Relaxed surfaces of PtGe (Pnma)

Miller indices refer to the conventional cell with roughly a = 5.7 Å, b = 3.7 Å, c = 6.1 Å. A slab's termination, or an adsorbate's site, needn't be the most stable one. Unless it was free, the lattice is the bulk crystal's, which may come from another functional.

A (011) slab (16 Ge and 16 Pt atoms), relaxed in r2SCAN:
32
Lattice="5.7688 0 0 0 7.1649 0 0 0 25.8915" pbc="T T F"
Ge 3.953 0.778 7.135
Ge 4.7 4.361 7.135
Pt 5.733 2.238 8.201
Pt 2.92 5.82 8.201
Pt 2.944 2.923 8.367
Pt 5.709 6.506 8.367
Ge 1.826 0.794 9.068
Ge 1.059 4.376 9.068
Ge 4.626 2.578 10.349
Ge 4.027 6.161 10.349
Pt 5.756 0.505 11.284
Pt 2.897 4.088 11.284
Pt 2.847 1.09 11.443
Pt 0.037 4.673 11.443
Ge 1.096 2.584 12.377
Ge 1.788 6.166 12.377
Ge 4.672 0.729 13.514
Ge 3.981 4.312 13.514
Pt 2.922 2.223 14.449
Pt 5.731 5.805 14.449
Pt 0.012 2.808 14.608
Pt 2.872 6.39 14.608
Ge 1.143 0.735 15.543
Ge 1.742 4.317 15.543
Ge 3.943 2.519 16.823
Ge 4.71 6.102 16.823
Pt 2.825 0.39 17.524
Pt 0.059 3.972 17.524
Pt 0.036 1.075 17.691
Pt 2.848 4.658 17.691
Ge 1.816 2.535 18.757
Ge 1.068 6.117 18.757

A (001) slab (24 Ge and 24 Pt atoms), relaxed in r2SCAN:
48
Lattice="5.7688 0 0 0 7.4294 0 0 0 31.5318" pbc="T T F"
Ge 1.198 2.786 6.869
Ge 1.769 6.5 6.994
Pt 2.928 1.252 7.971
Pt 2.93 4.319 7.975
Pt 0.152 0.575 8.259
Pt 0.153 4.991 8.259
Ge 4.753 2.784 8.559
Ge 3.977 6.499 8.9
Ge 1.773 0.976 10.143
Ge 1.771 4.584 10.146
Pt 0.021 6.495 10.817
Pt 5.727 2.776 10.862
Pt 2.886 6.498 11.415
Pt 2.835 2.779 11.544
Ge 4.637 0.913 12.103
Ge 4.639 4.645 12.094
Ge 1.076 2.777 13.241
Ge 1.091 6.497 13.176
Pt 2.895 0.908 13.886
Pt 2.894 4.652 13.867
Pt 0.007 4.649 14.54
Pt 0.009 0.911 14.551
Ge 3.966 2.786 15.194
Ge 3.967 6.488 15.213
Ge 1.794 0.915 16.286
Ge 1.793 4.643 16.267
Pt 5.75 2.79 16.929
Pt 5.752 6.481 16.94
Pt 2.865 2.793 17.594
Pt 2.865 6.479 17.613
Ge 4.684 0.924 18.239
Ge 4.669 4.633 18.304
Ge 1.123 2.788 19.377
Ge 1.121 6.485 19.386
Pt 2.925 0.922 19.936
Pt 2.874 4.633 20.065
Pt 0.033 0.925 20.618
Pt 5.738 4.635 20.663
Ge 3.986 2.725 21.337
Ge 3.988 6.547 21.334
Ge 1.783 4.631 22.58
Ge 1.006 0.917 22.921
Pt 5.607 3.126 23.221
Pt 5.607 6.14 23.221
Pt 2.831 2.449 23.509
Pt 2.83 6.811 23.505
Ge 3.991 4.63 24.486
Ge 4.562 0.915 24.611
